Relaxed surfaces of Mo3Te2Sb5 (I4/mmm)

Miller indices refer to the conventional cell with roughly a = 9.6 Å, c = 9.6 Å. A slab's termination, or an adsorbate's site, needn't be the most stable one. Unless it was free, the lattice is the bulk crystal's, which may come from another functional.

A (101) slab (12 Mo, 20 Sb and 8 Te atoms), relaxed in r2SCAN+rVV10 with the first 16 atoms held:
40
Lattice="8.3055 0 0 -2.818 7.8128 0 0 0 27.6593" pbc="T T F"
Mo 0.937 1.176 11.874
Sb 3.736 1.313 11.877
Sb 0.116 3.856 11.872
Sb 5.52 3.853 11.877
Sb 1.9 6.395 11.872
Mo 4.699 6.533 11.874
Te 7.02 0.903 13.558
Sb -1.335 6.771 13.573
Sb 1.952 2.566 14.086
Sb 3.736 5.106 14.086
Mo 4.768 2.484 14.226
Mo 0.937 5.176 14.204
Te -1.285 3.846 15.272
Te 1.434 7.717 15.272
Mo 6.504 1.266 16.319
Mo -0.788 6.387 16.34
Sb 0.879 1.169 7.252
Sb 4.686 6.589 7.252
Mo 6.511 1.261 7.724
Mo -0.951 6.501 7.743
Te -1.374 3.874 8.268
Te 1.377 7.791 8.268
Mo 4.802 2.461 9.56
Sb 1.92 2.633 9.561
Sb 3.662 5.113 9.561
Mo 0.779 5.286 9.563
Sb 6.995 0.921 10.288
Te -1.397 6.815 10.301
Sb 1.004 1.169 16.434
Sb 4.728 6.472 16.434
Te 4.248 2.85 16.981
Sb 1.489 4.788 16.971
Mo 2.015 2.581 18.576
Mo 3.744 5.042 18.576
Sb -0.741 2.386 18.725
Sb -1.85 5.246 18.743
Sb 2.991 7.7 18.725
Sb -0.075 7.773 18.743
Sb 4.069 2.976 20.399
Te 1.79 4.576 20.481

A (100) slab (18 Mo, 30 Sb and 12 Te atoms), relaxed in r2SCAN+rVV10:
60
Lattice="9.5474 0 0 0 9.6758 0 0 0 28.8583" pbc="T T F"
Te 4.774 0 7.297
Sb 1.524 1.541 8.066
Sb 8.024 1.541 8.066
Sb 1.524 8.135 8.066
Sb 8.024 8.135 8.066
Mo 4.774 4.838 8.85
Te 2.152 4.838 9.248
Te 7.395 4.838 9.248
Sb 4.774 2.26 9.33
Sb 4.774 7.416 9.33
Mo 3.266 0 9.719
Mo 6.282 0 9.719
Mo 0 3.313 9.727
Mo 0 6.362 9.727
Sb 1.558 1.571 11.208
Sb 7.99 1.571 11.208
Mo 4.774 4.838 11.159
Sb 1.558 8.105 11.208
Sb 7.99 8.105 11.208
Te 4.774 0 12.026
Te 0 4.838 12.056
Mo 0 0 12.936
Sb 3.207 3.25 12.866
Sb 6.34 3.25 12.866
Sb 3.207 6.426 12.866
Sb 6.34 6.426 12.866
Te 2.368 0 14.429
Te 7.179 0 14.429
Mo 4.774 1.488 14.429
Sb 0 2.423 14.429
Mo 1.504 4.838 14.429
Mo 8.044 4.838 14.429
Sb 0 7.253 14.429
Mo 4.774 8.188 14.429
Mo 0 0 15.923
Sb 3.207 3.25 15.992
Sb 6.34 3.25 15.992
Sb 3.207 6.426 15.992
Sb 6.34 6.426 15.992
Te 4.774 0 16.832
Te 0 4.838 16.802
Sb 1.558 1.571 17.651
Sb 7.99 1.571 17.651
Mo 4.774 4.838 17.7
Sb 1.558 8.105 17.651
Sb 7.99 8.105 17.651
Mo 3.266 0 19.139
Mo 6.282 0 19.139
Mo 0 3.313 19.131
Mo 0 6.362 19.131
Sb 4.774 2.26 19.529
Sb 4.774 7.416 19.529
Te 2.152 4.838 19.611
Te 7.395 4.838 19.611
Mo 4.774 4.838 20.008
Sb 1.524 1.541 20.793
Sb 8.024 1.541 20.793
Sb 1.524 8.135 20.793
Sb 8.024 8.135 20.793
Te 4.774 0 21.562

A (101) slab (12 Mo, 20 Sb and 8 Te atoms), relaxed in r2SCAN+rVV10 with the first 14 atoms held:
40
Lattice="8.3055 0 0 -2.818 7.8128 0 0 0 28.1567" pbc="T T F"
Mo 0.937 1.176 12.387
Sb 3.736 1.313 12.389
Sb 0.116 3.856 12.385
Sb 5.52 3.853 12.389
Sb 1.9 6.395 12.385
Mo 4.699 6.533 12.387
Te 7.02 0.903 14.071
Sb -1.335 6.771 14.086
Sb 1.952 2.566 14.599
Sb 3.736 5.106 14.599
Mo 4.768 2.484 14.739
Mo 0.937 5.176 14.717
Te -1.285 3.846 15.785
Te 1.434 7.717 15.785
Sb 4.393 2.748 7.328
Sb 0.961 1.163 7.73
Sb 4.719 6.515 7.73
Mo 6.521 1.253 8.061
Mo -0.926 6.484 8.237
Te -1.255 3.872 8.857
Te 1.419 7.68 8.857
Mo 4.779 2.477 10.054
Sb 1.926 2.609 10.082
Sb 3.687 5.116 10.082
Mo 0.834 5.248 10.101
Sb 6.996 0.92 10.727
Te -1.389 6.809 10.796
Mo 6.505 1.264 16.842
Sb 1.001 1.167 16.937
Mo -0.786 6.386 16.875
Sb 4.729 6.476 16.937
Te 4.262 2.84 17.516
Sb 1.462 4.807 17.463
Mo 2.035 2.617 19.066
Mo 3.716 5.011 19.066
Sb -0.678 2.4 19.221
Sb 3 7.636 19.221
Sb -1.847 5.261 19.28
Sb -0.088 7.765 19.28
Te 2.129 4.338 21.056

A (112) slab (18 Mo, 30 Sb and 12 Te atoms), relaxed in r2SCAN+rVV10:
60
Lattice="8.3055 0 0 0 13.5021 0 0 0 26.3829" pbc="T T F"
Sb 1.852 3.472 7.274
Sb 3.539 13.46 7.361
Te 4.249 4.901 8.168
Te 4.191 8.582 8.221
Sb 6.578 2.002 8.49
Sb 6.508 11.505 8.549
Sb 0.836 6.764 8.622
Mo 6.336 6.77 8.609
Mo 3.848 2.228 8.756
Mo 3.83 11.194 8.826
Sb 7.5 4.509 9.806
Sb 7.521 9.001 9.807
Mo 2.053 4.401 9.869
Mo 2.071 9.101 9.894
Mo 7.544 0.001 10.079
Te 1.5 11.793 10.149
Sb 4.771 13.488 10.058
Te 1.52 1.676 10.213
Sb 4.299 3.359 11.249
Sb 2.833 6.736 11.169
Sb 5.708 6.747 11.206
Sb 4.301 10.132 11.299
Te 7.073 1.703 12.246
Te 7.066 11.803 12.242
Mo 6.572 4.43 12.531
Sb 1.067 4.543 12.468
Sb 1.082 8.96 12.479
Mo 6.58 9.072 12.516
Mo 1.011 13.495 12.458
Sb 3.789 13.5 12.728
Sb 7.632 6.753 13.655
Sb 2.048 2.208 13.915
Mo 4.849 2.321 13.852
Mo 2.104 6.758 13.924
Mo 4.841 11.181 13.866
Sb 2.033 11.294 13.904
Te 4.348 5.048 14.136
Te 4.355 8.45 14.141
Sb 7.122 3.393 15.133
Sb 7.12 10.121 15.084
Sb 0.283 0.015 15.214
Sb 5.713 0.004 15.177
Te 1.595 5.075 16.17
Te 1.615 8.46 16.234
Mo 3.876 6.751 16.304
Sb 6.649 6.765 16.325
Mo 1.062 2.35 16.514
Mo 1.044 11.152 16.489
Sb 3.92 2.242 16.577
Sb 3.9 11.252 16.576
Mo 7.572 4.523 17.626
Mo 7.591 9.059 17.557
Sb 4.913 8.748 17.834
Sb 2.279 13.489 17.761
Mo 5.084 13.483 17.774
Sb 4.842 4.749 17.893
Te 7.171 1.85 18.215
Te 7.229 11.671 18.162
Sb 7.882 6.793 19.022
Sb 1.263 3.279 19.109

A (211) slab (18 Mo, 30 Sb and 12 Te atoms), relaxed in r2SCAN+rVV10:
60
Lattice="8.3055 0 0 0.1485 13.5923 0 0 0 26.2961" pbc="T T F"
Te 1.841 3.568 7.185
Sb 3.312 13.462 7.441
Sb 4.223 4.847 8.209
Te 4.069 8.565 8.203
Sb 6.371 1.944 8.466
Sb 6.41 11.502 8.537
Sb 0.728 6.757 8.642
Mo 6.189 6.757 8.582
Mo 3.681 2.192 8.746
Mo 3.736 11.197 8.853
Mo 1.897 4.36 9.834
Sb 7.346 4.444 9.767
Sb 7.415 8.999 9.775
Mo 1.955 9.088 9.882
Sb 4.714 13.51 10.03
Mo 7.477 13.511 10.012
Sb 1.296 1.593 10.167
Te 1.396 11.802 10.159
Sb 2.672 6.696 11.15
Te 4.091 3.296 11.208
Sb 5.554 6.705 11.179
Te 4.191 10.109 11.288
Te 6.872 1.592 12.183
Sb 6.962 11.795 12.188
Sb 0.861 4.469 12.425
Mo 0.929 13.49 12.431
Mo 6.354 4.338 12.5
Sb 0.931 8.919 12.452
Mo 6.433 9.031 12.473
Sb 3.692 13.493 12.687
Sb 7.431 6.686 13.609
Mo 4.621 2.249 13.796
Mo 4.691 11.147 13.823
Sb 1.887 11.26 13.845
Sb 1.808 2.118 13.871
Mo 1.889 6.689 13.866
Te 4.103 4.995 14.113
Sb 4.162 8.383 14.108
Te 6.933 10.07 15.008
Te 6.884 3.29 15.088
Sb 5.57 13.474 15.117
Sb 8.451 13.482 15.147
Sb 1.374 4.993 16.129
Te 1.422 8.376 16.137
Mo 3.646 6.668 16.284
Sb 6.41 6.669 16.266
Mo 0.863 11.091 16.414
Sb 3.629 2.142 16.529
Mo 0.773 2.226 16.462
Sb 3.708 11.18 16.521
Mo 7.387 8.982 17.443
Mo 7.294 4.394 17.55
Sb 2.09 13.422 17.654
Mo 4.934 13.422 17.714
Sb 4.604 4.643 17.83
Sb 4.714 8.677 17.759
Sb 6.752 1.739 18.087
Te 7.055 11.613 18.093
Sb 7.811 6.717 18.856
Te 0.828 3.018 19.111

A (110) slab (12 Mo, 20 Sb and 8 Te atoms), relaxed in r2SCAN+rVV10 with the first 14 atoms held:
40
Lattice="8.3055 0 0 -2.6695 7.8648 0 0 0 28.0821" pbc="T T F"
Sb 2.702 0.003 12.338
Sb -0.866 2.559 12.338
Mo 1.95 2.722 12.338
Mo 3.686 5.143 12.338
Sb 6.502 5.305 12.338
Sb 2.934 7.862 12.338
Te 4.202 2.941 14.041
Te 1.434 4.924 14.041
Sb 0.918 1.281 14.533
Sb 4.718 6.584 14.533
Mo 6.424 1.348 14.653
Mo -0.788 6.517 14.653
Sb 4.153 0 15.714
Sb -1.335 3.932 15.714
Te 6.764 1.105 7.317
Sb 1.842 2.784 7.709
Sb 3.592 5.225 7.709
Mo 4.601 2.655 8.095
Mo 0.874 5.326 8.271
Sb 3.912 0.068 8.554
Sb 6.829 4.138 8.554
Sb 0.909 1.292 10.03
Mo 6.347 1.403 9.99
Mo -0.691 6.447 10.049
Sb 4.705 6.589 10.03
Te 4.193 2.947 10.704
Te 1.448 4.914 10.772
Mo 4.697 2.586 16.78
Sb 1.91 2.668 16.847
Sb 3.724 5.198 16.847
Mo 0.936 5.281 16.796
Te 6.913 0.998 17.413
Te -1.272 6.864 17.366
Mo 0.863 1.183 18.945
Mo 4.793 6.668 18.945
Sb 3.58 1.414 19.11
Sb 5.448 4.02 19.11
Sb 0.214 3.846 19.163
Sb 2.063 6.426 19.163
Te -1.963 7.359 20.97

A (001) slab (36 Mo, 60 Sb and 24 Te atoms), relaxed in r2SCAN+rVV10:
120
Lattice="9.5474 0 0 0 19.0948 0 0 0 29.0936" pbc="T T F"
Sb 4.772 0 7.392
Sb 4.772 9.547 7.392
Sb 1.466 1.408 8.01
Sb 7.989 1.56 8.026
Sb 7.99 7.983 8.026
Sb 1.466 8.135 8.01
Sb 8.078 10.955 8.01
Sb 1.555 11.107 8.026
Sb 1.554 17.531 8.026
Sb 8.078 17.683 8.01
Te 1.97 4.771 8.895
Mo 4.645 4.772 8.9
Mo 4.899 14.319 8.9
Te 7.574 14.319 8.895
Te 4.718 2.218 9.477
Te 7.267 4.771 9.53
Te 4.718 7.326 9.475
Te 4.827 11.765 9.477
Te 2.278 14.319 9.53
Te 4.827 16.873 9.475
Mo 9.503 3.245 9.717
Mo 9.503 6.298 9.717
Mo 0.041 12.792 9.717
Mo 0.041 15.846 9.717
Mo 6.3 0.025 9.762
Mo 6.3 9.518 9.762
Mo 3.244 9.572 9.762
Mo 3.244 19.065 9.762
Sb 1.545 1.567 11.238
Mo 4.918 4.771 11.208
Sb 1.545 7.976 11.238
Sb 7.999 11.114 11.238
Mo 4.626 14.319 11.208
Sb 7.999 17.523 11.238
Sb 7.999 1.544 11.278
Sb 7.998 7.999 11.278
Sb 1.546 11.091 11.278
Sb 1.546 17.546 11.278
Sb 0.013 4.771 12.079
Sb 4.772 9.545 12.123
Sb 9.531 14.319 12.079
Sb 4.772 19.092 12.123
Sb 3.232 3.241 12.905
Sb 3.232 6.302 12.904
Sb 6.312 12.789 12.905
Sb 6.312 15.849 12.904
Sb 6.377 3.177 12.966
Sb 6.378 6.366 12.966
Mo 9.546 9.545 13.041
Sb 3.167 12.724 12.966
Sb 3.167 15.914 12.966
Mo 9.546 19.092 13.041
Mo 4.772 1.502 14.521
Te 9.546 2.411 14.521
Mo 1.49 4.772 14.513
Mo 8.054 4.771 14.528
Te 9.546 7.132 14.52
Mo 4.772 8.041 14.52
Te 2.407 9.545 14.52
Te 7.137 9.545 14.52
Mo 4.772 11.05 14.521
Te 9.546 11.958 14.521
Mo 1.49 14.319 14.528
Mo 8.054 14.319 14.513
Te 9.546 16.68 14.52
Mo 4.772 17.588 14.52
Te 2.407 19.093 14.52
Te 7.137 19.093 14.52
Mo 9.546 9.545 16
Mo 9.546 19.093 16
Sb 3.167 3.177 16.075
Sb 6.312 3.241 16.137
Sb 6.312 6.302 16.136
Sb 3.167 6.366 16.075
Sb 6.378 12.724 16.075
Sb 3.232 12.789 16.137
Sb 3.232 15.849 16.136
Sb 6.377 15.914 16.075
Sb 4.772 9.545 16.918
Sb 4.772 19.093 16.918
Sb 9.531 4.772 16.962
Sb 0.013 14.319 16.962
Sb 1.546 1.544 17.763
Sb 7.999 1.567 17.803
Mo 4.626 4.772 17.833
Sb 1.546 7.999 17.763
Sb 7.999 7.976 17.803
Sb 1.545 11.114 17.803
Sb 7.998 11.092 17.763
Mo 4.918 14.319 17.833
Sb 1.545 17.524 17.803
Sb 7.999 17.546 17.763
Mo 3.244 0.025 19.279
Mo 0.041 3.245 19.324
Mo 0.041 6.298 19.324
Mo 3.244 9.518 19.279
Mo 6.3 9.573 19.279
Mo 9.503 12.792 19.324
Mo 9.503 15.846 19.324
Mo 6.3 19.066 19.279
Te 2.278 4.772 19.511
Te 7.267 14.319 19.511
Te 4.827 2.217 19.566
Te 4.827 7.325 19.564
Te 4.718 11.765 19.566
Te 4.718 16.873 19.564
Mo 4.899 4.771 20.141
Te 7.574 4.772 20.146
Te 1.97 14.319 20.146
Mo 4.645 14.319 20.141
Sb 8.078 1.408 21.031
Sb 1.554 1.56 21.015
Sb 1.555 7.983 21.015
Sb 8.078 8.135 21.031
Sb 1.466 10.955 21.031
Sb 7.99 11.107 21.015
Sb 7.989 17.53 21.015
Sb 1.466 17.683 21.031
Sb 4.772 9.543 21.649
Sb 4.772 19.091 21.649

A (111) slab (24 Mo, 40 Sb and 16 Te atoms), relaxed in r2SCAN+rVV10:
80
Lattice="13.5021 0 0 6.751 11.7982 0 0 0 25.5198" pbc="T T F"
Sb 6.751 11.599 7.452
Sb 4.777 2.554 8.04
Sb 8.725 2.554 8.04
Sb 6.751 6.028 7.99
Mo 13.502 2.558 8.235
Mo 9.146 10.184 8.236
Mo 17.859 10.184 8.236
Te 11.701 4.695 8.543
Te 15.303 4.695 8.543
Sb 9.94 7.63 8.637
Sb 17.064 7.63 8.637
Te 11.833 10.699 8.553
Te 15.171 10.699 8.553
Sb 2.298 1.134 8.991
Sb 11.204 1.134 8.991
Sb 6.751 8.884 9.01
Mo 6.751 1.064 9.25
Mo 4.482 5.034 9.198
Mo 9.021 5.034 9.198
Sb 6.751 3.719 10.035
Sb 13.502 7.668 10.123
Mo 11.18 6.294 10.835
Mo 15.824 6.294 10.835
Mo 13.502 10.375 10.848
Sb 13.502 2.324 10.885
Sb 8.949 10.294 10.901
Sb 18.055 10.294 10.901
Te 5.052 0.767 11.417
Te 8.45 0.767 11.417
Sb 3.37 3.704 11.384
Sb 10.132 3.704 11.384
Te 5.048 6.636 11.376
Te 8.455 6.636 11.376
Mo 2.328 1.119 11.849
Mo 11.174 1.119 11.849
Sb 13.502 5.059 11.818
Mo 6.751 8.823 11.874
Sb 11.309 8.922 11.855
Sb 15.695 8.922 11.855
Sb 6.751 11.553 12.614
Sb 6.751 3.69 12.906
Mo 6.751 6.419 13.646
Mo 4.423 2.326 13.671
Mo 9.079 2.326 13.671
Sb 11.309 6.321 13.665
Sb 15.695 6.321 13.665
Sb 13.502 10.184 13.702
Te 1.699 2.678 14.102
Te 11.803 2.678 14.102
Te 5.048 8.607 14.144
Te 8.455 8.607 14.144
Sb 10.132 11.538 14.135
Sb 16.872 11.538 14.135
Sb 6.751 1.121 14.635
Sb 4.553 4.949 14.619
Sb 8.949 4.949 14.619
Mo 13.502 4.868 14.672
Mo 11.18 8.949 14.684
Mo 15.824 8.949 14.684
Sb 13.502 7.575 15.397
Sb 6.751 11.524 15.484
Mo 13.502 2.381 16.27
Mo 9.021 10.209 16.322
Mo 17.984 10.209 16.322
Sb 4.453 2.311 16.528
Sb 9.049 2.311 16.528
Sb 6.751 6.359 16.51
Sb 9.94 7.613 16.882
Sb 17.064 7.613 16.882
Te 11.833 4.544 16.967
Te 15.171 4.544 16.967
Te 11.701 10.548 16.977
Te 15.303 10.548 16.977
Mo 6.751 0.887 17.285
Mo 4.357 5.058 17.284
Mo 9.146 5.058 17.284
Sb 1.974 0.891 17.48
Sb 11.528 0.891 17.48
Sb 6.751 9.215 17.53
Sb 6.751 3.644 18.068

A (312) slab (24 Mo, 40 Sb and 16 Te atoms), relaxed in r2SCAN+rVV10 with the first 32 atoms held:
80
Lattice="8.3055 0 0 2.9666 20.7299 0 0 0 26.3427" pbc="T T F"
Te 9.739 13.64 11.392
Te 4.252 18.803 11.369
Mo 1.95 10.86 11.534
Sb 6.406 3.815 11.576
Mo 3.606 3.944 11.624
Sb 7.44 10.736 11.64
Mo 1.881 6.264 12.429
Sb 9.32 20.201 12.413
Sb 7.387 6.393 12.476
Mo 6.504 20.078 12.518
Te 4.202 12.135 12.684
Te 7.02 17.297 12.661
Sb 4.569 1.871 13.245
Mo 9.242 15.691 13.234
Sb 1.335 3.612 13.307
Sb 2.702 8.796 13.305
Sb 5.604 8.792 13.309
Sb 6.971 13.977 13.307
Mo 7.369 1.898 13.38
Sb 3.736 15.718 13.369
Te 4.103 5.454 13.93
Te 1.285 0.291 13.953
Sb 9.224 11.196 14.138
Mo 4.768 18.241 14.096
Mo 6.424 11.325 14.185
Sb 10.258 18.117 14.201
Sb 9.171 6.852 14.974
Mo 4.699 13.645 14.99
Sb 10.205 13.774 15.037
Mo 6.355 6.729 15.08
Te 6.872 3.949 15.222
Te 7.02 19.516 15.245
Sb 3.533 5.544 7.25
Te 10.289 18.322 7.395
Te 1.263 2.629 7.498
Mo 0.896 5.282 7.694
Sb 1.817 7.834 8.015
Mo 3.368 0.955 8.213
Sb 6.2 0.973 8.249
Sb 6.728 9.429 8.177
Sb 4.382 19.745 8.165
Sb 3.255 14.685 8.342
Mo 4.572 7.801 8.372
Te 6.856 6.199 8.699
Sb 6.532 16.952 8.948
Sb 4.59 3.384 8.964
Mo 7.435 3.483 9.038
Mo 3.824 17.24 9.168
Sb 6.471 12.89 9.816
Sb 7.498 19.651 9.812
Mo 10.352 19.578 9.86
Te 4.074 10.013 9.958
Mo 3.744 12.748 10.116
Te 1.368 4.731 10.217
Sb 8.166 1.382 10.718
Mo 6.345 8.272 10.657
Sb 9.188 8.371 10.715
Sb 9.756 16.932 10.696
Sb 2.756 1.411 10.775
Sb 4.114 6.589 10.769
Sb 4.76 15.233 10.786
Mo 7.502 15.227 10.848
Mo 0.817 2.314 15.781
Sb 3.547 2.361 15.815
Sb 7.55 9.239 15.844
Sb 4.119 11.068 15.827
Sb 6.874 0.66 15.887
Mo 2.089 9.246 15.85
Sb 5.443 16.167 15.962
Sb 8.541 16.221 15.963
Mo 4.554 4.831 16.498
Te 4.225 7.533 16.632
Te 6.684 12.718 16.571
Sb 3.69 18.548 16.723
Mo 9.226 18.804 16.665
Sb 1.855 4.639 16.789
Mo 4.562 0.328 17.435
Sb 1.832 0.521 17.63
Sb 5.007 2.839 18.282
Te 9.006 19.671 19.129

A (213) slab (24 Mo, 40 Sb and 16 Te atoms), relaxed in r2SCAN+rVV10 with the first 36 atoms held:
80
Lattice="8.3055 0 0 -2.818 20.6313 0 0 0 25.7746" pbc="T T F"
Te 7.02 3.646 10.75
Sb 1.952 5.39 10.7
Sb 6.502 12.243 10.822
Te 1.434 13.988 10.773
Sb 0.116 19.133 10.758
Sb 5.52 19.132 10.764
Mo 4.768 5.359 10.859
Sb 1.483 1.815 11.405
Te 7.02 6.989 11.399
Mo -0.788 9.74 11.57
Mo 0.937 16.603 11.643
Sb 3.736 16.734 11.601
Sb 4.718 9.845 11.659
Sb 6.554 0.411 12.437
Mo 3.755 0.516 12.526
Sb 4.718 14.154 12.495
Mo -0.788 14.284 12.452
Te 4.252 3.267 12.697
Sb 1.483 8.442 12.691
Mo 6.504 4.897 13.237
Te 4.252 6.611 13.346
Sb 0.032 11.755 13.337
Sb 2.934 11.756 13.332
Te -1.285 16.9 13.323
Sb 1.952 18.644 13.274
Sb 1.014 4.867 13.396
Mo 4.768 18.614 13.433
Sb 1.483 15.069 13.978
Te -1.285 20.243 13.972
Mo 2.03 2.364 14.144
Sb 7.536 2.469 14.232
Mo 3.755 9.226 14.217
Sb 6.554 9.357 14.174
Mo 2.03 6.908 15.026
Sb -1.751 13.666 15.011
Sb -0.77 6.777 15.069
Sb 0.838 14.988 7.279
Te -1.424 17.898 7.486
Mo -1.787 15.25 7.694
Te 1.355 0.861 8.148
Sb -0.829 12.65 8.102
Sb 0.605 5.87 8.175
Mo 0.692 19.613 8.205
Sb 3.54 19.596 8.262
Mo 1.881 12.823 8.515
Te 4.21 14.261 8.651
Sb 7.005 9.206 8.917
Sb 3.711 3.652 8.999
Mo 4.749 17.057 9.04
Sb 1.89 17.171 8.957
Mo 1 3.334 9.193
Sb 4.691 0.957 9.824
Sb 3.834 7.708 9.77
Mo 7.544 1.05 9.907
Mo 0.985 7.85 9.976
Te 1.512 10.577 9.979
Sb -1.321 15.816 10.218
Mo 3.626 12.33 10.687
Mo 3.711 13.796 15.094
Sb 4.295 1.088 15.225
Te 4.254 16.53 15.315
Mo -1.764 18.178 15.78
Mo -0.594 11.249 15.878
Sb 4.952 11.261 15.889
Sb 0.975 18.138 15.855
Sb 5.793 4.347 15.977
Sb 2.738 4.406 16.032
Te 1.549 9.449 15.963
Te 4.286 19.837 15.968
Sb 4.152 7.704 16.53
Mo 1.918 15.7 16.648
Mo 6.531 1.775 16.694
Te 1.515 12.976 16.675
Sb 0.976 2.069 16.796
Sb -0.85 15.85 16.922
Mo 2.02 20.17 17.464
Sb -0.698 19.991 17.599
Sb 3.974 14.229 17.797
Sb 2.218 17.658 18.462
Te 4.895 1.838 18.762

A (310) slab (24 Mo, 40 Sb and 16 Te atoms), relaxed in r2SCAN+rVV10 with the first 31 atoms held:
80
Lattice="9.6758 0 0 -4.8379 15.0958 0 0 0 26.603" pbc="T T F"
Sb 3.262 5.057 11.237
Sb 6.414 5.057 11.237
Mo 4.838 0.086 11.258
Sb -1.576 10.114 11.312
Sb 1.576 10.114 11.312
Te 4.838 14.361 11.532
Te 0 6.8 11.559
Mo 0 1.984 12.207
Mo -3.348 12.077 12.293
Mo 3.348 12.077 12.293
Mo 4.838 7.073 12.379
Te 4.838 2.258 13.028
Te 4.838 9.792 13.055
Sb 1.576 4.001 13.35
Sb 8.1 4.001 13.35
Mo 0 8.971 13.328
Sb -1.576 14.039 13.275
Sb 1.576 14.039 13.275
Sb -2.419 7.548 13.803
Sb 2.419 7.548 13.803
Sb 1.576 1.056 14.331
Sb 8.1 1.056 14.331
Mo 0 6.124 14.277
Sb -1.576 11.095 14.256
Sb 1.576 11.095 14.256
Te 4.838 5.304 14.551
Te 4.838 12.838 14.578
Mo 4.838 8.022 15.226
Mo 3.348 3.019 15.312
Mo 6.327 3.019 15.312
Mo 0 13.112 15.398
Sb 3.265 7.145 7.363
Sb 6.411 7.145 7.363
Mo 4.838 11.956 7.541
Sb -2.493 10.653 7.731
Sb 2.493 10.653 7.731
Sb 3.29 4.116 8.231
Sb 6.386 4.116 8.231
Sb -3.342 14.192 8.164
Sb 3.342 14.192 8.164
Te 0 8.108 8.41
Mo 4.838 9.228 8.39
Te 4.838 0.763 8.586
Mo 0 10.882 9.099
Mo 0 0.969 9.45
Mo -1.519 6.057 9.36
Mo 1.519 6.057 9.36
Te 0 3.753 9.818
Te 4.838 11.321 10.1
Sb -1.562 13.052 10.202
Sb 1.562 13.052 10.202
Mo 4.838 2.96 10.337
Sb 3.241 8.032 10.296
Sb 6.434 8.032 10.296
Sb 2.427 1.495 10.708
Sb 7.249 1.495 10.708
Te 0 8.281 16.018
Te 4.838 0.832 16.159
Sb 1.624 4.993 16.294
Sb 8.052 4.993 16.294
Sb 3.215 10.014 16.337
Sb 6.461 10.014 16.337
Mo 4.838 14.987 16.353
Sb -2.587 13.619 17.177
Sb 2.587 13.619 17.177
Sb 1.526 2.108 17.324
Sb 8.15 2.108 17.324
Mo 4.838 12.046 17.301
Sb 3.326 7.115 17.391
Sb 6.35 7.115 17.391
Te 4.838 3.759 17.576
Mo 0 13.713 17.645
Te 0 11.116 18.105
Mo -1.5 8.918 18.218
Mo 1.5 8.918 18.218
Mo 0 4.189 18.261
Te 0 6.797 19.139
Te 4.838 14.259 19.099
Sb -3.39 10.596 19.304
Sb 3.39 10.596 19.304

A (301) slab (24 Mo, 40 Sb and 16 Te atoms), relaxed in r2SCAN+rVV10 with the first 31 atoms held:
80
Lattice="9.5474 0 0 -4.7737 15.2786 0 0 0 26.8781" pbc="T T F"
Sb 1.552 1.971 11.504
Sb 7.996 1.971 11.504
Mo 4.774 12.251 11.514
Sb 3.222 7.088 11.579
Sb 6.325 7.088 11.579
Te 4.774 3.722 11.784
Sb 0 11.368 11.804
Mo 0 14.135 12.474
Mo 0 4.006 12.646
Mo -1.501 9.07 12.56
Mo 1.501 9.07 12.56
Sb 0 6.772 13.316
Te 4.774 14.418 13.336
Sb -3.222 11.052 13.542
Sb 3.222 11.052 13.542
Sb 3.222 0.891 13.617
Sb 6.325 0.891 13.617
Mo 4.774 5.89 13.606
Te 2.365 4.475 14.072
Te 7.182 4.475 14.072
Mo 4.774 3.06 14.537
Sb 3.222 8.058 14.527
Sb 6.325 8.058 14.527
Sb -1.552 13.175 14.602
Sb 1.552 13.175 14.602
Sb 0 2.177 14.828
Te 0 9.809 14.807
Mo 0 4.943 15.497
Mo -3.273 15.157 15.583
Mo 3.273 15.157 15.583
Mo 4.774 10.093 15.669
Te 4.774 2.86 7.224
Sb 1.504 4.007 7.608
Sb 8.044 4.007 7.608
Mo 0 9.03 7.846
Te -2.299 7.643 7.896
Te 2.299 7.643 7.896
Sb 1.546 1.023 8.457
Sb 8.001 1.023 8.457
Sb -1.489 11.237 8.469
Sb 1.489 11.237 8.469
Mo 0 6.222 8.622
Te 4.774 12.929 8.811
Sb 4.774 5.191 8.851
Mo 4.774 7.918 9.38
Mo 3.265 3.008 9.622
Mo 6.283 3.008 9.622
Mo 0 13.149 9.742
Sb 4.774 0.637 10.047
Te 0 8.321 10.391
Sb 1.566 4.979 10.544
Sb 7.982 4.979 10.544
Sb 3.244 10.071 10.484
Sb 6.303 10.071 10.484
Mo 4.774 15.109 10.619
Te -2.372 13.681 11.011
Te 2.372 13.681 11.011
Te 4.774 5.185 16.289
Sb 3.16 1.888 16.586
Sb 6.387 1.888 16.586
Sb -1.596 6.935 16.62
Sb 1.596 6.935 16.62
Mo 0 11.979 16.621
Sb 4.774 13.039 16.59
Te -2.152 10.613 17.461
Te 2.152 10.613 17.461
Mo 0 9.025 17.552
Sb -1.492 14.228 17.558
Sb 1.492 14.228 17.558
Sb 1.474 4.016 17.72
Sb 8.073 4.016 17.72
Te 0 0.547 17.841
Mo 4.774 10.706 17.886
Mo 3.377 5.834 18.477
Mo 6.171 5.834 18.477
Sb 4.774 8.143 18.519
Mo 4.774 1.056 18.573
Sb 4.774 3.62 19.379
Sb -1.447 7.596 19.546
Sb 1.447 7.596 19.546
